Relaxed structures from a DFT study of P on Se's site in free-standing monolayer WSSe (Janus 2H)

They can include metastable forms and reference structures, such as a clean host or a free molecule. Learned potentials proposed many of the starting structures, and made any amorphous part.

A slab (PS36Se35W36, charge +2, net moment 1 μB), relaxed in r2SCAN+rVV10:
108
Lattice="19.4011 0 0 -9.7005 16.8018 0 0 0 19" pbc="T T F"
Se 6.464 1.862 7.849
Se 9.699 1.867 7.837
Se 8.083 4.667 7.841
Se 11.322 4.664 7.842
Se -0.002 7.468 7.849
Se 3.234 7.463 7.845
Se 6.467 7.46 7.841
Se 9.7 7.467 7.839
Se 12.938 7.465 7.842
Se -4.852 10.267 7.838
Se -1.615 10.268 7.835
Se 1.619 10.264 7.835
Se 4.851 10.267 7.835
Se 8.089 10.271 7.841
Se 11.317 10.267 7.842
Se -3.232 13.064 7.836
Se -0.001 13.068 7.831
Se 3.237 13.068 7.835
Se 6.472 13.07 7.846
Se -1.614 15.869 7.836
Se 1.618 15.866 7.835
Se 4.848 15.868 7.848
Se 3.217 1.864 7.881
Se 12.944 1.869 7.851
Se 16.192 1.864 7.881
Se -1.603 4.649 7.88
Se 1.604 4.642 7.883
Se 4.838 4.659 7.859
Se 14.558 4.662 7.859
Se -3.23 7.457 7.852
Se -6.466 13.073 7.85
Se 9.7 13.081 7.859
Se -8.09 15.882 7.881
Se -4.854 15.869 7.855
Se 8.099 15.893 7.884
P -0.007 1.868 8.045
W 12.924 -0.001 9.544
W 8.084 2.803 9.541
W 11.313 2.794 9.541
W 6.465 5.593 9.545
W 9.706 5.601 9.539
W 12.931 5.603 9.546
W -4.846 8.405 9.542
W -1.62 8.412 9.544
W 1.618 8.401 9.542
W 4.857 8.403 9.538
W 8.08 8.404 9.538
W 11.318 8.395 9.539
W -3.231 11.197 9.536
W 0.005 11.204 9.532
W 3.23 11.204 9.534
W 6.466 11.194 9.539
W 9.707 11.204 9.545
W 12.932 11.2 9.541
W -4.836 13.997 9.546
W -1.617 14.002 9.533
W 1.615 13.994 9.532
W 4.852 13.998 9.542
W -3.225 16.791 9.545
W 0.006 16.8 9.535
W 0.02 0.034 9.599
W -1.603 2.796 9.601
W 1.591 2.765 9.598
W 4.863 2.794 9.563
W 14.558 2.799 9.564
W 0.007 5.62 9.567
W 3.226 5.612 9.561
W 16.169 5.593 9.564
W -8.077 13.993 9.564
W 8.072 14.004 9.562
W -6.461 16.799 9.573
W 6.449 16.785 9.566
S 16.152 1.848 11.093
S 3.258 1.855 11.097
S 6.484 1.856 11.073
S 9.698 1.863 11.067
S 12.925 1.863 11.072
S -1.61 4.692 11.095
S 1.615 4.681 11.087
S 4.852 4.67 11.077
S 8.09 4.669 11.069
S 11.315 4.663 11.07
S 14.54 4.672 11.082
S -3.234 7.477 11.071
S -0.001 7.492 11.078
S 3.238 7.483 11.072
S 6.469 7.466 11.068
S 9.698 7.468 11.066
S 12.935 7.472 11.07
S -4.849 10.27 11.068
S -1.611 10.278 11.066
S 1.618 10.273 11.065
S 4.846 10.269 11.065
S 8.085 10.266 11.068
S 11.32 10.261 11.07
S -6.451 13.059 11.074
S -3.222 13.06 11.068
S -0.001 13.068 11.062
S 3.229 13.065 11.065
S 6.457 13.055 11.073
S 9.698 13.062 11.079
S -8.06 15.852 11.099
S -4.832 15.857 11.08
S -1.605 15.863 11.068
S 1.611 15.858 11.066
S 4.827 15.856 11.078
S 8.07 15.864 11.087
S -0.004 1.868 11.169

A slab (PS36Se35W36, charge +2, net moment 3 μB), relaxed in r2SCAN+rVV10:
108
Lattice="19.4011 0 0 -9.7005 16.8018 0 0 0 19" pbc="T T F"
Se 6.459 1.868 7.847
Se 9.699 1.87 7.831
Se 12.943 1.868 7.84
Se 8.08 4.667 7.837
Se 11.321 4.668 7.833
Se -3.229 7.459 7.84
Se 0.001 7.461 7.845
Se 3.232 7.458 7.844
Se 6.467 7.462 7.836
Se 9.701 7.467 7.833
Se 12.937 7.465 7.833
Se -4.852 10.268 7.83
Se -1.617 10.265 7.826
Se 1.619 10.264 7.826
Se 4.854 10.266 7.831
Se 8.088 10.271 7.835
Se 11.315 10.273 7.835
Se -6.471 13.077 7.845
Se -3.236 13.069 7.828
Se 0 13.068 7.821
Se 3.238 13.069 7.825
Se 6.474 13.074 7.842
Se -4.854 15.872 7.85
Se -1.62 15.871 7.829
Se 1.618 15.871 7.826
Se 4.856 15.871 7.844
Se 3.21 1.867 7.886
Se 16.195 1.865 7.879
Se -1.601 4.644 7.88
Se 1.605 4.645 7.883
Se 4.839 4.66 7.859
Se 14.564 4.66 7.852
Se 9.702 13.082 7.857
Se -8.093 15.892 7.885
Se 8.099 15.89 7.881
P 0.002 1.866 8.043
W 8.086 2.801 9.537
W 11.317 2.801 9.532
W 6.467 5.599 9.543
W 9.702 5.599 9.532
W 12.937 5.6 9.537
W -4.85 8.402 9.532
W -1.616 8.406 9.536
W 1.617 8.407 9.537
W 4.853 8.402 9.535
W 8.084 8.401 9.533
W 11.319 8.402 9.531
W -6.466 11.201 9.534
W -3.23 11.202 9.526
W 0.001 11.202 9.522
W 3.232 11.203 9.525
W 6.468 11.2 9.534
W 9.701 11.203 9.541
W -4.844 13.999 9.54
W -1.615 14.001 9.524
W 1.617 14.001 9.521
W 4.847 13.998 9.536
W -3.227 16.799 9.542
W 0 16.8 9.527
W 3.229 16.799 9.535
W 0.001 0.031 9.603
W -1.588 2.782 9.6
W 1.59 2.786 9.604
W 4.856 2.796 9.566
W 14.548 2.794 9.556
W -3.23 5.606 9.557
W 0.001 5.615 9.568
W 3.232 5.606 9.563
W -8.077 14.002 9.563
W 8.079 14 9.561
W -6.452 16.795 9.573
W 6.456 16.794 9.566
S 3.253 1.856 11.104
S 6.484 1.861 11.078
S 9.703 1.864 11.063
S 12.921 1.861 11.07
S 16.148 1.853 11.098
S -1.616 4.689 11.098
S 1.615 4.691 11.102
S 4.858 4.672 11.085
S 8.09 4.668 11.069
S 11.316 4.667 11.065
S 14.546 4.67 11.077
S -3.235 7.482 11.072
S 0 7.492 11.079
S 3.236 7.484 11.074
S 6.47 7.471 11.069
S 9.703 7.467 11.063
S 12.934 7.471 11.065
S -4.846 10.269 11.061
S -1.614 10.276 11.06
S 1.616 10.278 11.061
S 4.848 10.27 11.062
S 8.083 10.264 11.068
S 11.32 10.265 11.067
S -6.453 13.058 11.075
S -3.223 13.063 11.063
S 0.002 13.067 11.054
S 3.225 13.065 11.06
S 6.454 13.059 11.073
S 9.7 13.06 11.083
S -8.062 15.858 11.103
S -4.827 15.855 11.084
S -1.607 15.861 11.064
S 1.61 15.862 11.06
S 4.83 15.856 11.077
S 8.064 15.857 11.1
S 0.001 1.866 11.179

A slab (PS36Se35W36, charge +1, net moment 2 μB), relaxed in r2SCAN+rVV10:
108
Lattice="19.4011 0 0 -9.7005 16.8018 0 0 0 19" pbc="T T F"
Se 9.703 1.868 7.841
Se 12.94 1.864 7.85
Se 8.082 4.665 7.844
Se 11.32 4.667 7.843
Se -3.231 7.463 7.846
Se 0.003 7.469 7.848
Se 6.465 7.465 7.844
Se 9.703 7.467 7.842
Se 12.936 7.462 7.843
Se -4.849 10.267 7.839
Se -1.616 10.266 7.839
Se 1.617 10.268 7.839
Se 4.853 10.268 7.841
Se 8.086 10.268 7.843
Se 11.315 10.271 7.843
Se -6.469 13.072 7.847
Se -3.234 13.068 7.839
Se 0.003 13.068 7.836
Se 3.234 13.066 7.839
Se 6.469 13.073 7.85
Se -4.847 15.868 7.848
Se -1.615 15.867 7.839
Se 1.617 15.869 7.84
Se 3.214 1.864 7.876
Se 6.46 1.868 7.851
Se 16.187 1.864 7.876
Se -1.602 4.643 7.88
Se 1.606 4.651 7.876
Se 4.844 4.662 7.857
Se 14.564 4.661 7.858
Se 3.232 7.459 7.851
Se 9.702 13.08 7.858
Se -8.096 15.892 7.88
Se 4.854 15.87 7.855
Se 8.091 15.885 7.876
P 0.006 1.869 8.041
W 9.699 -0.001 9.539
W 8.088 2.797 9.542
W 11.319 2.801 9.542
W 6.469 5.601 9.546
W 9.699 5.601 9.541
W 12.937 5.596 9.545
W -4.851 8.403 9.54
W -1.616 8.402 9.543
W 1.619 8.409 9.544
W 4.85 8.404 9.542
W 8.085 8.398 9.541
W 11.321 8.402 9.54
W -6.465 11.198 9.54
W -3.23 11.202 9.537
W -0.001 11.204 9.536
W 3.233 11.199 9.538
W 6.469 11.201 9.542
W 9.699 11.204 9.545
W -4.848 14 9.543
W -1.613 13.998 9.536
W 1.618 14.001 9.537
W 4.842 13.998 9.546
W -3.225 16.799 9.544
W 3.227 16.796 9.546
W -0.013 0.031 9.593
W -1.595 2.773 9.593
W 1.602 2.791 9.592
W 4.849 2.8 9.56
W 14.546 2.795 9.561
W -3.226 5.608 9.559
W 0.001 5.62 9.563
W 3.233 5.598 9.56
W -8.074 14.003 9.559
W 8.078 13.999 9.56
W -6.448 16.79 9.563
W 6.462 16.798 9.568
S 3.251 1.849 11.093
S 6.476 1.863 11.075
S 9.704 1.865 11.072
S 12.923 1.859 11.077
S 16.147 1.855 11.099
S -1.611 4.682 11.09
S 1.612 4.691 11.094
S 4.859 4.671 11.084
S 8.087 4.664 11.073
S 11.314 4.668 11.073
S 14.552 4.67 11.08
S -3.235 7.48 11.076
S 0.003 7.49 11.081
S 3.236 7.476 11.075
S 6.467 7.471 11.073
S 9.704 7.468 11.07
S 12.934 7.467 11.072
S -4.846 10.269 11.069
S -1.616 10.272 11.069
S 1.615 10.276 11.071
S 4.852 10.27 11.071
S 8.084 10.263 11.073
S 11.318 10.267 11.071
S -6.457 13.059 11.076
S -3.229 13.066 11.069
S 0.003 13.068 11.068
S 3.227 13.061 11.072
S 6.456 13.061 11.077
S 9.705 13.065 11.081
S -8.067 15.865 11.089
S -4.828 15.857 11.082
S -1.61 15.861 11.071
S 1.609 15.865 11.072
S 4.836 15.859 11.082
S 8.063 15.855 11.099
S 0.005 1.869 11.164

A slab (PS36Se35W36, charge +1), relaxed in r2SCAN+rVV10:
108
Lattice="19.4011 0 0 -9.7005 16.8018 0 0 0 19" pbc="T T F"
Se 6.464 1.862 7.842
Se 9.699 1.866 7.836
Se 12.945 1.871 7.847
Se 8.08 4.669 7.84
Se 11.324 4.666 7.841
Se 3.229 7.466 7.843
Se 6.468 7.462 7.84
Se 9.699 7.466 7.839
Se 12.936 7.468 7.843
Se -4.852 10.266 7.843
Se -1.617 10.269 7.838
Se 1.618 10.265 7.837
Se 4.85 10.265 7.837
Se 8.087 10.273 7.842
Se 11.32 10.268 7.843
Se -3.232 13.065 7.838
Se -0.002 13.066 7.834
Se 3.236 13.069 7.836
Se 6.478 13.074 7.847
Se -1.618 15.869 7.837
Se 1.62 15.868 7.836
Se 4.849 15.866 7.842
Se 3.205 1.865 7.882
Se 16.206 1.869 7.883
Se 1.602 4.641 7.881
Se -1.607 4.654 7.873
Se 4.833 4.656 7.858
Se 14.558 4.662 7.857
Se -3.228 7.458 7.855
Se -0.004 7.459 7.857
Se -6.472 13.076 7.856
Se 9.7 13.075 7.857
Se -8.09 15.882 7.874
Se -4.858 15.867 7.857
Se 8.106 15.898 7.883
P -0.011 1.859 8.016
W 12.933 0.004 9.54
W 8.083 2.805 9.537
W 11.311 2.795 9.538
W 6.458 5.594 9.542
W 9.705 5.596 9.537
W 12.935 5.607 9.545
W -4.847 8.399 9.544
W -1.616 8.416 9.547
W 1.613 8.402 9.544
W 4.855 8.396 9.537
W 8.083 8.406 9.538
W 11.312 8.397 9.54
W -6.466 11.203 9.544
W -3.235 11.199 9.539
W 0.005 11.199 9.535
W 3.234 11.206 9.534
W 6.461 11.197 9.539
W 9.707 11.197 9.546
W -4.835 13.992 9.547
W -1.615 14.004 9.535
W 1.612 13.997 9.532
W 4.854 13.997 9.54
W -3.233 16.796 9.544
W 0.005 16.797 9.534
W 0.036 0.015 9.598
W 3.239 0.003 9.571
W -1.584 2.823 9.597
W 1.56 2.766 9.593
W 4.866 2.783 9.558
W 14.56 2.795 9.558
W 0.006 5.602 9.571
W 3.227 5.621 9.558
W 16.161 5.592 9.563
W 8.085 14.01 9.559
W 11.307 13.998 9.564
W 6.441 16.785 9.56
S 3.249 1.86 11.092
S 6.484 1.858 11.077
S 9.698 1.862 11.065
S 12.925 1.865 11.073
S 16.163 1.853 11.085
S -1.617 4.697 11.109
S 1.62 4.682 11.092
S 4.847 4.664 11.074
S 8.085 4.669 11.068
S 11.317 4.663 11.069
S 14.539 4.667 11.084
S -3.232 7.476 11.075
S -0.001 7.485 11.081
S 3.235 7.485 11.077
S 6.47 7.466 11.068
S 9.696 7.464 11.067
S 12.931 7.472 11.073
S -4.849 10.267 11.072
S -1.614 10.279 11.072
S 1.621 10.274 11.068
S 4.846 10.266 11.066
S 8.081 10.268 11.069
S 11.321 10.261 11.073
S -6.458 13.063 11.075
S -3.221 13.063 11.072
S 0 13.066 11.064
S 3.229 13.068 11.065
S 6.463 13.06 11.073
S 9.696 13.056 11.085
S -8.057 15.851 11.109
S -4.835 15.857 11.081
S -1.608 15.867 11.068
S 1.615 15.862 11.065
S 4.829 15.855 11.078
S 8.07 15.869 11.085
S -0.007 1.862 11.166

A slab (PS36Se35W36, net moment 1 μB), relaxed in r2SCAN+rVV10:
108
Lattice="19.4011 0 0 -9.7005 16.8018 0 0 0 19" pbc="T T F"
Se 9.701 1.868 7.844
Se 8.081 4.667 7.848
Se 11.321 4.667 7.847
Se 6.466 7.464 7.847
Se 9.701 7.467 7.846
Se 12.936 7.464 7.847
Se -4.851 10.267 7.843
Se -1.617 10.267 7.842
Se 1.618 10.267 7.842
Se 4.852 10.267 7.843
Se 8.086 10.27 7.847
Se 11.316 10.27 7.847
Se -3.233 13.067 7.843
Se 0.001 13.068 7.84
Se 3.234 13.067 7.842
Se -1.616 15.868 7.843
Se 1.617 15.868 7.842
Se 3.216 1.863 7.879
Se 6.462 1.866 7.854
Se 12.941 1.866 7.852
Se 16.188 1.863 7.878
Se -1.603 4.65 7.878
Se 1.604 4.649 7.879
Se 4.841 4.661 7.861
Se 14.561 4.661 7.86
Se -3.23 7.461 7.852
Se 0.001 7.469 7.851
Se 3.232 7.461 7.852
Se -6.469 13.073 7.852
Se 6.47 13.073 7.852
Se 9.701 13.08 7.86
Se -8.09 15.887 7.879
Se -4.848 15.868 7.854
Se 4.849 15.867 7.852
Se 8.092 15.887 7.879
P 0.001 1.867 8.056
W 9.701 -0.001 9.541
W 8.086 2.799 9.545
W 11.316 2.799 9.544
W 6.465 5.599 9.549
W 9.701 5.6 9.543
W 12.937 5.599 9.548
W -4.85 8.403 9.544
W -1.616 8.407 9.546
W 1.617 8.407 9.546
W 4.851 8.403 9.544
W 8.084 8.401 9.543
W 11.318 8.401 9.543
W -6.465 11.2 9.544
W -3.232 11.201 9.54
W 0.001 11.203 9.539
W 3.233 11.201 9.54
W 6.466 11.2 9.544
W 9.701 11.204 9.548
W -4.843 13.998 9.547
W -1.614 14 9.539
W 1.616 14 9.539
W 4.845 13.998 9.546
W -3.227 16.797 9.548
W 3.228 16.798 9.547
W 0.002 0.025 9.593
W -1.6 2.788 9.593
W 1.6 2.786 9.593
W 4.853 2.796 9.563
W 14.551 2.796 9.561
W -3.229 5.602 9.561
W 0.001 5.619 9.565
W 3.23 5.603 9.562
W -8.077 14.002 9.562
W 8.078 14.002 9.562
W -6.452 16.792 9.567
W 6.453 16.792 9.566
S 3.252 1.851 11.096
S 6.478 1.861 11.078
S 9.702 1.864 11.073
S 12.925 1.861 11.076
S 16.15 1.851 11.094
S -1.611 4.689 11.093
S 1.612 4.688 11.093
S 4.853 4.669 11.083
S 8.086 4.666 11.074
S 11.316 4.666 11.074
S 14.549 4.668 11.082
S -3.234 7.478 11.076
S 0.001 7.489 11.082
S 3.235 7.478 11.077
S 6.468 7.469 11.074
S 9.701 7.467 11.072
S 12.935 7.469 11.073
S -4.848 10.268 11.072
S -1.615 10.275 11.072
S 1.617 10.275 11.072
S 4.849 10.269 11.072
S 8.083 10.267 11.074
S 11.319 10.266 11.074
S -6.457 13.061 11.077
S -3.226 13.064 11.072
S 0.001 13.067 11.069
S 3.227 13.064 11.072
S 6.458 13.061 11.077
S 9.701 13.066 11.082
S -8.061 15.861 11.094
S -4.83 15.857 11.084
S -1.609 15.863 11.073
S 1.611 15.863 11.072
S 4.832 15.857 11.082
S 8.063 15.861 11.093
S 0 1.867 11.16

A slab (PS36Se35W36, charge +1), relaxed in HSE06:
108
Lattice="19.3317 0 0 -9.6658 16.7417 0 0 0 19" pbc="T T F"
Se 6.441 1.856 7.841
Se 9.664 1.861 7.84
Se 12.899 1.865 7.849
Se 11.282 4.65 7.845
Se 8.051 4.653 7.843
Se 3.218 7.441 7.841
Se 6.445 7.437 7.843
Se 9.664 7.44 7.844
Se 12.888 7.442 7.845
Se -4.836 10.23 7.845
Se -1.612 10.232 7.838
Se 1.613 10.229 7.839
Se 4.835 10.23 7.842
Se 8.057 10.236 7.848
Se 11.277 10.232 7.847
Se -3.223 13.021 7.839
Se -0.002 13.02 7.837
Se 3.226 13.024 7.841
Se -1.613 15.813 7.84
Se 1.615 15.813 7.84
Se 4.833 15.81 7.843
Se 3.187 1.858 7.887
Se 16.151 1.865 7.891
Se -1.603 4.635 7.867
Se 1.593 4.62 7.885
Se 4.816 4.64 7.861
Se 14.503 4.646 7.857
Se -3.218 7.431 7.856
Se -0.004 7.429 7.859
Se -6.451 13.03 7.86
Se 6.455 13.029 7.853
Se 9.665 13.027 7.862
Se -8.063 15.824 7.872
Se -4.846 15.814 7.863
Se 8.081 15.843 7.893
P -0.013 1.851 7.996
W 6.445 0 9.541
W 12.89 0.003 9.539
W 8.051 2.794 9.535
W 11.273 2.786 9.537
W 6.437 5.577 9.54
W 9.668 5.577 9.537
W 12.888 5.587 9.543
W -4.833 8.37 9.54
W -1.611 8.386 9.542
W 1.612 8.372 9.539
W 4.835 8.366 9.536
W 8.053 8.374 9.539
W 11.273 8.368 9.54
W -6.445 11.162 9.543
W -3.222 11.161 9.535
W 0.002 11.159 9.532
W 3.222 11.165 9.534
W 6.439 11.16 9.541
W 9.672 11.158 9.547
W -4.82 13.944 9.546
W 1.607 13.949 9.532
W -1.611 13.953 9.533
W 4.837 13.951 9.541
W 0.004 16.739 9.533
W 0.051 0.017 9.599
W 3.215 0.002 9.571
W -1.571 2.826 9.596
W 1.546 2.754 9.596
W 4.849 2.77 9.554
W 14.504 2.79 9.555
W -0.001 5.572 9.567
W 3.212 5.604 9.553
W 16.105 5.57 9.558
W 8.058 13.956 9.56
W 11.265 13.952 9.563
W 6.414 16.724 9.561
S 3.236 1.859 11.09
S 6.46 1.852 11.075
S 9.662 1.857 11.061
S 12.881 1.86 11.071
S 16.109 1.851 11.079
S 4.827 4.647 11.066
S 11.277 4.648 11.065
S -1.616 4.684 11.113
S 1.616 4.666 11.089
S 8.055 4.653 11.064
S 14.486 4.653 11.08
S -3.221 7.449 11.068
S 6.446 7.439 11.065
S 9.662 7.437 11.065
S 12.886 7.446 11.069
S -0.002 7.455 11.072
S 3.222 7.459 11.074
S -4.832 10.23 11.066
S -1.609 10.242 11.066
S 1.613 10.236 11.062
S 4.828 10.228 11.063
S 8.052 10.231 11.068
S 11.281 10.225 11.071
S -6.436 13.017 11.072
S -3.211 13.016 11.068
S -0.002 13.019 11.059
S 3.218 13.022 11.062
S 6.44 13.015 11.074
S 9.661 13.009 11.085
S -8.028 15.791 11.116
S -4.821 15.803 11.075
S -1.605 15.811 11.063
S 1.61 15.808 11.061
S 4.811 15.799 11.08
S 8.045 15.817 11.081
S -0.01 1.855 11.163

A slab (PS36Se35W36, net moment 1 μB), relaxed in HSE06:
108
Lattice="19.3317 0 0 -9.6658 16.7417 0 0 0 19" pbc="T T F"
Se 9.666 1.861 7.849
Se -4.834 10.231 7.849
Se -1.611 10.232 7.848
Se 1.612 10.232 7.848
Se 4.834 10.231 7.849
Se -3.222 13.021 7.848
Se 0 13.021 7.846
Se 3.222 13.021 7.848
Se -1.61 15.812 7.848
Se 1.61 15.812 7.848
Se 3.209 1.855 7.88
Se 6.44 1.86 7.857
Se 12.892 1.86 7.856
Se 16.124 1.855 7.88
Se -1.599 4.641 7.88
Se 1.599 4.64 7.88
Se 4.824 4.645 7.863
Se 14.508 4.645 7.863
Se 8.052 4.651 7.852
Se 11.28 4.651 7.852
Se -3.22 7.437 7.856
Se 0 7.445 7.856
Se 3.22 7.437 7.856
Se 6.443 7.438 7.852
Se 9.666 7.441 7.851
Se 12.889 7.438 7.852
Se 8.057 10.233 7.852
Se 11.275 10.233 7.852
Se -6.445 13.025 7.857
Se 6.446 13.025 7.856
Se 9.666 13.032 7.863
Se -8.057 15.827 7.88
Se -4.829 15.81 7.857
Se 4.829 15.81 7.856
Se 8.058 15.827 7.88
P 0 1.86 8.099
W 9.666 0 9.542
W 8.057 2.79 9.545
W 11.275 2.79 9.545
W 6.442 5.58 9.548
W 9.666 5.581 9.544
W 12.89 5.579 9.548
W -4.833 8.373 9.545
W -1.611 8.377 9.547
W 1.611 8.377 9.547
W 4.833 8.373 9.545
W 8.055 8.371 9.544
W 11.277 8.371 9.544
W -6.442 11.16 9.545
W -3.221 11.161 9.542
W 0 11.163 9.541
W 3.222 11.161 9.542
W 6.443 11.16 9.545
W 9.666 11.164 9.548
W -4.827 13.948 9.547
W 4.828 13.948 9.547
W -1.609 13.95 9.541
W 1.609 13.95 9.541
W -3.216 16.739 9.547
W 3.216 16.739 9.547
W 0.001 0.011 9.591
W -1.603 2.785 9.591
W 1.603 2.785 9.592
W 4.835 2.786 9.56
W 14.497 2.786 9.56
W -3.218 5.585 9.56
W 0 5.599 9.563
W 3.218 5.585 9.56
W -8.049 13.952 9.56
W 8.049 13.953 9.56
W -6.428 16.733 9.565
W 6.428 16.732 9.563
S 3.242 1.844 11.093
S 16.09 1.843 11.092
S 6.454 1.856 11.075
S 9.666 1.859 11.07
S 12.878 1.856 11.074
S -1.606 4.676 11.092
S 1.606 4.676 11.092
S 4.834 4.652 11.079
S 8.056 4.65 11.071
S 11.276 4.65 11.071
S 14.497 4.652 11.079
S 6.444 7.442 11.071
S 9.666 7.441 11.07
S 12.888 7.442 11.071
S -3.223 7.451 11.074
S 0 7.462 11.079
S 3.223 7.451 11.074
S -4.831 10.232 11.07
S -1.611 10.238 11.07
S 1.611 10.238 11.07
S 4.832 10.232 11.07
S 8.054 10.23 11.071
S 11.278 10.23 11.071
S -6.435 13.015 11.075
S -3.216 13.018 11.07
S 0 13.021 11.068
S 3.216 13.018 11.07
S 6.436 13.015 11.074
S 9.666 13.02 11.079
S -8.03 15.803 11.093
S -4.814 15.801 11.08
S -1.605 15.808 11.07
S 1.606 15.808 11.07
S 4.815 15.801 11.079
S 8.03 15.803 11.092
S 0 1.861 11.154

A slab (PS36Se35W36, charge -1), relaxed in r2SCAN+rVV10:
108
Lattice="19.4011 0 0 -9.7005 16.8018 0 0 0 19" pbc="T T F"
Se 9.701 1.867 7.848
Se 11.322 4.665 7.85
Se 9.701 7.467 7.849
Se 12.938 7.465 7.85
Se -4.851 10.268 7.847
Se -1.617 10.264 7.846
Se 1.617 10.264 7.847
Se 4.851 10.267 7.848
Se -3.236 13.07 7.847
Se 0 13.068 7.844
Se 3.237 13.069 7.846
Se -1.62 15.87 7.847
Se 1.619 15.869 7.846
Se 3.198 1.87 7.876
Se 6.455 1.867 7.854
Se 12.947 1.866 7.853
Se 16.205 1.868 7.874
Se -1.6 4.634 7.874
Se 1.602 4.634 7.875
Se 4.839 4.66 7.86
Se 8.08 4.666 7.85
Se 14.564 4.659 7.859
Se -3.227 7.456 7.853
Se 0.001 7.457 7.855
Se 3.228 7.456 7.854
Se 6.465 7.464 7.85
Se 8.085 10.271 7.85
Se 11.317 10.272 7.85
Se -6.473 13.079 7.854
Se 6.474 13.078 7.853
Se 9.702 13.082 7.86
Se -8.103 15.899 7.875
Se -4.859 15.874 7.856
Se 4.86 15.872 7.855
Se 8.106 15.897 7.875
P 0.001 1.866 7.976
W 9.701 -0.001 9.543
W 8.083 2.798 9.546
W 11.32 2.797 9.546
W 6.464 5.598 9.549
W 9.701 5.599 9.545
W 12.938 5.598 9.548
W -4.846 8.401 9.545
W -1.614 8.402 9.548
W 1.615 8.402 9.549
W 4.848 8.4 9.546
W 8.084 8.401 9.545
W 11.319 8.401 9.545
W -6.465 11.204 9.546
W -3.232 11.202 9.543
W 0 11.202 9.542
W 3.233 11.201 9.543
W 6.466 11.203 9.546
W 9.701 11.205 9.549
W -4.848 14.003 9.549
W -1.616 14.001 9.542
W 1.616 14.001 9.542
W 4.849 14.002 9.548
W -3.233 16.799 9.549
W 3.234 16.798 9.548
W 0.001 0.034 9.587
W -1.586 2.782 9.586
W 1.587 2.783 9.588
W 4.845 2.797 9.561
W 14.557 2.796 9.558
W -3.228 5.597 9.558
W 0.001 5.605 9.566
W 3.229 5.597 9.56
W -8.083 14.008 9.56
W 8.084 14.007 9.56
W -6.462 16.8 9.567
W 6.464 16.798 9.565
S 3.241 1.857 11.099
S 6.471 1.863 11.08
S 9.701 1.864 11.074
S 12.932 1.862 11.079
S 16.161 1.855 11.098
S -1.611 4.678 11.097
S 1.612 4.679 11.099
S 4.851 4.667 11.085
S 8.085 4.665 11.075
S 11.318 4.665 11.075
S 14.552 4.666 11.083
S -3.231 7.471 11.079
S 0 7.478 11.085
S 3.232 7.472 11.08
S 6.466 7.468 11.075
S 9.702 7.467 11.074
S 12.937 7.468 11.075
S -4.848 10.268 11.074
S -1.616 10.271 11.074
S 1.616 10.271 11.074
S 4.848 10.268 11.074
S 8.083 10.268 11.075
S 11.319 10.268 11.075
S -6.462 13.067 11.08
S -3.229 13.066 11.074
S 0 13.068 11.072
S 3.23 13.066 11.074
S 6.463 13.067 11.08
S 9.701 13.068 11.084
S -8.071 15.867 11.099
S -4.84 15.863 11.086
S -1.613 15.865 11.074
S 1.614 15.865 11.074
S 4.841 15.862 11.085
S 8.072 15.866 11.098
S 0.001 1.866 11.156

A slab (PS36Se35W36, charge -1), relaxed in HSE06:
108
Lattice="19.3317 0 0 -9.6658 16.7417 0 0 0 19" pbc="T T F"
Se 9.666 1.86 7.85
Se 9.666 7.44 7.849
Se -4.833 10.231 7.85
Se -1.611 10.227 7.85
Se -3.225 13.024 7.85
Se 0 13.021 7.847
Se 1.614 15.813 7.85
Se 3.184 1.863 7.88
Se 6.43 1.861 7.857
Se 12.902 1.86 7.857
Se 16.15 1.862 7.88
Se -1.593 4.615 7.88
Se 1.595 4.616 7.88
Se 4.82 4.643 7.863
Se 8.051 4.649 7.852
Se 11.282 4.648 7.851
Se 14.513 4.642 7.863
Se -3.215 7.428 7.857
Se 0.001 7.429 7.86
Se 3.216 7.428 7.857
Se 6.441 7.438 7.852
Se 12.892 7.438 7.851
Se 1.611 10.227 7.85
Se 4.834 10.23 7.85
Se 8.056 10.235 7.852
Se 11.276 10.236 7.851
Se -6.451 13.034 7.857
Se 3.225 13.023 7.85
Se 6.452 13.032 7.857
Se 9.666 13.037 7.863
Se -8.076 15.844 7.88
Se -4.844 15.818 7.86
Se -1.615 15.814 7.85
Se 4.844 15.817 7.86
Se 8.078 15.843 7.88
P 0 1.86 7.98
W 9.666 -0.001 9.541
W 8.053 2.788 9.544
W 11.279 2.787 9.543
W 6.441 5.579 9.546
W 9.667 5.579 9.541
W 12.892 5.578 9.546
W -4.829 8.37 9.543
W -1.609 8.372 9.547
W 1.609 8.372 9.548
W 4.831 8.37 9.544
W 8.055 8.371 9.542
W 11.278 8.371 9.541
W -6.443 11.164 9.543
W -3.221 11.162 9.541
W 0 11.162 9.541
W 3.221 11.161 9.542
W 6.443 11.163 9.544
W 9.666 11.165 9.546
W -4.831 13.953 9.548
W -1.61 13.951 9.541
W 1.61 13.951 9.541
W 4.831 13.952 9.548
W -3.222 16.74 9.548
W 3.222 16.739 9.548
W 0.001 0.031 9.591
W 3.226 -0.001 9.568
W -1.583 2.774 9.591
W 1.584 2.775 9.591
W 4.827 2.788 9.559
W 14.505 2.787 9.559
W -3.216 5.577 9.559
W 0 5.585 9.567
W 3.217 5.577 9.559
W -8.055 13.958 9.559
W 8.055 13.957 9.559
W 6.441 16.738 9.567
S 3.231 1.85 11.097
S 16.101 1.848 11.097
S 6.447 1.857 11.075
S 9.666 1.858 11.068
S 12.885 1.856 11.074
S 8.056 4.649 11.068
S 11.277 4.649 11.068
S -1.606 4.663 11.097
S 1.607 4.664 11.097
S 4.834 4.651 11.079
S 14.499 4.65 11.078
S -3.221 7.445 11.074
S 3.221 7.445 11.075
S 6.444 7.441 11.068
S 9.667 7.44 11.066
S 12.889 7.442 11.068
S 0 7.453 11.081
S -4.831 10.232 11.067
S -1.61 10.235 11.069
S 1.61 10.235 11.069
S 4.832 10.232 11.068
S 8.054 10.231 11.069
S 11.278 10.231 11.068
S -6.439 13.02 11.075
S -3.218 13.02 11.069
S 0 13.021 11.067
S 3.218 13.02 11.069
S 6.44 13.019 11.075
S 9.666 13.02 11.079
S -8.04 15.809 11.097
S -4.823 15.806 11.081
S -1.608 15.809 11.069
S 1.608 15.809 11.069
S 4.823 15.805 11.081
S 8.042 15.808 11.096
S 0.001 1.86 11.153
